Relaxed structures from a DFT study of atomic H adsorbed on Al/Rh-terminated RhAl(110)

They can include metastable forms and reference structures, such as a clean host or a free molecule. Learned potentials proposed many of the starting structures, and made any amorphous part.

A slab (Al32HRh32), relaxed in rev-vdW-DF2 with the first 32 atoms held:
65
Lattice="10.3569 0 0 -3.4523 9.7646 0 0 0 20" pbc="T T F"
Rh 0.863 1.221 6
Al 3.452 1.221 6
Rh 6.042 1.221 6
Al 8.631 1.221 6
Al 0 3.662 6
Rh 2.589 3.662 6
Al 5.178 3.662 6
Rh 7.768 3.662 6
Rh -0.863 6.103 6
Al 1.726 6.103 6
Rh 4.315 6.103 6
Al 6.905 6.103 6
Al -1.726 8.544 6
Rh 0.863 8.544 6
Al 3.452 8.544 6
Rh 6.042 8.544 6
Al 0 0 8.114
Rh 2.589 0 8.114
Al 5.178 0 8.114
Rh 7.768 0 8.114
Rh -0.863 2.441 8.114
Al 1.726 2.441 8.114
Rh 4.315 2.441 8.114
Al 6.905 2.441 8.114
Al -1.726 4.882 8.114
Rh 0.863 4.882 8.114
Al 3.452 4.882 8.114
Rh 6.042 4.882 8.114
Rh -2.589 7.324 8.114
Al 0 7.324 8.114
Rh 2.589 7.324 8.114
Al 5.179 7.324 8.114
Rh 0.856 1.226 10.187
Al 3.451 1.219 10.244
Rh 6.045 1.216 10.187
Al 8.63 1.221 10.249
Rh 2.587 3.662 10.191
Al 5.184 3.658 10.245
Rh 7.773 3.66 10.187
Rh -0.858 6.103 10.193
Al 1.729 6.101 10.249
Rh 4.315 6.105 10.191
Al 6.906 6.105 10.244
Al -1.733 8.549 10.243
Rh 0.865 8.54 10.193
Rh 6.034 8.549 10.187
Al 0.004 3.669 10.257
Al 3.447 8.538 10.257
Rh 2.584 0.007 12.245
Rh 4.322 2.427 12.246
Rh 6.057 4.88 12.246
Rh 7.759 7.326 12.245
Rh -0.857 2.454 12.256
Rh 0.909 4.912 12.298
Rh 2.577 7.27 12.298
Rh 4.306 9.755 12.256
Al 0.001 -0.001 12.429
Al 6.904 2.442 12.425
Al -1.709 4.897 12.45
Al 3.497 4.851 12.423
Al -0.047 7.357 12.428
Al 1.718 9.743 12.45
Al 1.73 2.45 12.452
Al 5.172 7.316 12.452
H 1.396 6.336 13.371

A slab (Al32HRh32), relaxed in rev-vdW-DF2 with the first 32 atoms held:
65
Lattice="10.3569 0 0 -3.4523 9.7646 0 0 0 20" pbc="T T F"
Rh 0.863 1.221 6
Al 3.452 1.221 6
Rh 6.042 1.221 6
Al 8.631 1.221 6
Al 0 3.662 6
Rh 2.589 3.662 6
Al 5.178 3.662 6
Rh 7.768 3.662 6
Rh -0.863 6.103 6
Al 1.726 6.103 6
Rh 4.315 6.103 6
Al 6.905 6.103 6
Al -1.726 8.544 6
Rh 0.863 8.544 6
Al 3.452 8.544 6
Rh 6.042 8.544 6
Al 0 0 8.114
Rh 2.589 0 8.114
Al 5.178 0 8.114
Rh 7.768 0 8.114
Rh -0.863 2.441 8.114
Al 1.726 2.441 8.114
Rh 4.315 2.441 8.114
Al 6.905 2.441 8.114
Al -1.726 4.882 8.114
Rh 0.863 4.882 8.114
Al 3.452 4.882 8.114
Rh 6.042 4.882 8.114
Rh -2.589 7.324 8.114
Al 0 7.324 8.114
Rh 2.589 7.324 8.114
Al 5.179 7.324 8.114
Rh 0.866 1.218 10.191
Al 3.452 1.223 10.247
Rh 6.044 1.219 10.184
Al 8.63 1.22 10.25
Rh 2.571 3.675 10.193
Al 5.176 3.661 10.247
Rh 7.769 3.662 10.189
Rh -0.855 6.097 10.183
Rh 4.319 6.101 10.191
Al 6.907 6.106 10.243
Al -1.728 8.541 10.243
Rh 0.864 8.543 10.189
Al 3.452 8.545 10.25
Rh 6.034 8.549 10.183
Al -0.006 3.652 10.251
Al 1.733 6.112 10.251
Rh 4.321 2.438 12.245
Rh -2.582 7.319 12.235
Rh 7.768 0 12.258
Rh 9.493 2.433 12.255
Rh 0.891 4.862 12.303
Rh 6.054 4.882 12.252
Rh 2.597 7.326 12.256
Rh -0.859 9.754 12.252
Al 5.178 0 12.431
Al 6.905 2.441 12.431
Al -1.703 4.897 12.44
Al 3.461 4.872 12.45
Al -0.005 7.298 12.44
Al 5.191 7.325 12.437
Al 6.907 9.752 12.436
Al 1.739 2.437 12.451
H 0.331 5.253 13.784

A slab (Al32HRh32), relaxed in rev-vdW-DF2 with the first 32 atoms held:
65
Lattice="10.3569 0 0 -3.4523 9.7646 0 0 0 20" pbc="T T F"
Rh 0.863 1.221 6
Al 3.452 1.221 6
Rh 6.042 1.221 6
Al 8.631 1.221 6
Al 0 3.662 6
Rh 2.589 3.662 6
Al 5.178 3.662 6
Rh 7.768 3.662 6
Rh -0.863 6.103 6
Al 1.726 6.103 6
Rh 4.315 6.103 6
Al 6.905 6.103 6
Al -1.726 8.544 6
Rh 0.863 8.544 6
Al 3.452 8.544 6
Rh 6.042 8.544 6
Al 0 0 8.114
Rh 2.589 0 8.114
Al 5.178 0 8.114
Rh 7.768 0 8.114
Rh -0.863 2.441 8.114
Al 1.726 2.441 8.114
Rh 4.315 2.441 8.114
Al 6.905 2.441 8.114
Al -1.726 4.882 8.114
Rh 0.863 4.882 8.114
Al 3.452 4.882 8.114
Rh 6.042 4.882 8.114
Rh -2.589 7.324 8.114
Al 0 7.324 8.114
Rh 2.589 7.324 8.114
Al 5.179 7.324 8.114
Rh 0.86 1.224 10.191
Rh 6.039 1.222 10.184
Al 8.631 1.218 10.247
Al 0.002 3.665 10.244
Rh 2.597 3.656 10.184
Rh 7.767 3.663 10.189
Rh -0.871 6.109 10.183
Al 1.724 6.1 10.244
Rh 4.312 6.104 10.191
Rh 0.861 8.544 10.189
Al 3.455 8.544 10.247
Rh 6.059 8.531 10.193
Al 3.453 1.221 10.25
Al 5.178 3.661 10.25
Al 6.898 6.094 10.251
Al -1.72 8.554 10.251
Rh 7.762 0.004 12.245
Rh 0.856 4.888 12.236
Rh 2.59 0.009 12.256
Rh 4.316 2.442 12.259
Rh -0.867 2.453 12.253
Rh 6.034 4.88 12.256
Rh 2.577 7.324 12.253
Rh 7.742 7.345 12.303
Al 5.178 0 12.432
Al 6.905 2.441 12.432
Al 1.724 2.454 12.437
Al -1.721 4.909 12.44
Al 3.44 4.881 12.437
Al -0.023 7.309 12.441
Al 10.344 0.005 12.45
Al 5.171 7.333 12.45
H -2.052 6.969 13.786

A slab (Al32HRh32), relaxed in rev-vdW-DF2 with the first 32 atoms held:
65
Lattice="10.3569 0 0 -3.4523 9.7646 0 0 0 20" pbc="T T F"
Rh 0.863 1.221 6
Al 3.452 1.221 6
Rh 6.042 1.221 6
Al 8.631 1.221 6
Al 0 3.662 6
Rh 2.589 3.662 6
Al 5.178 3.662 6
Rh 7.768 3.662 6
Rh -0.863 6.103 6
Al 1.726 6.103 6
Rh 4.315 6.103 6
Al 6.905 6.103 6
Al -1.726 8.544 6
Rh 0.863 8.544 6
Al 3.452 8.544 6
Rh 6.042 8.544 6
Al 0 0 8.114
Rh 2.589 0 8.114
Al 5.178 0 8.114
Rh 7.768 0 8.114
Rh -0.863 2.441 8.114
Al 1.726 2.441 8.114
Rh 4.315 2.441 8.114
Al 6.905 2.441 8.114
Al -1.726 4.882 8.114
Rh 0.863 4.882 8.114
Al 3.452 4.882 8.114
Rh 6.042 4.882 8.114
Rh -2.589 7.324 8.114
Al 0 7.324 8.114
Rh 2.589 7.324 8.114
Al 5.179 7.324 8.114
Rh 0.861 1.22 10.189
Al 3.455 1.221 10.247
Rh 6.059 1.208 10.194
Rh 2.587 3.663 10.184
Al 5.179 3.659 10.247
Rh 7.765 3.665 10.191
Rh -0.855 6.098 10.184
Al 1.726 6.102 10.25
Rh 4.315 6.104 10.189
Al 6.907 6.106 10.243
Al -1.729 8.541 10.244
Rh 0.859 8.546 10.191
Rh 6.034 8.55 10.183
Al 8.637 1.23 10.251
Al 0.001 3.662 10.25
Al 3.446 8.535 10.251
Rh 4.31 2.445 12.245
Rh 7.76 7.328 12.236
Rh 2.577 0 12.252
Rh 7.741 0.02 12.303
Rh -0.863 2.449 12.255
Rh 0.863 4.883 12.259
Rh 6.037 4.894 12.252
Rh 2.581 7.32 12.255
Al 1.726 2.441 12.431
Al -1.728 4.895 12.436
Al 3.452 4.883 12.431
Al -0.013 7.322 12.436
Al 5.184 7.35 12.439
Al 6.881 9.75 12.44
Al 5.17 0.01 12.45
Al 6.892 2.446 12.45
H 4.856 9.391 13.78
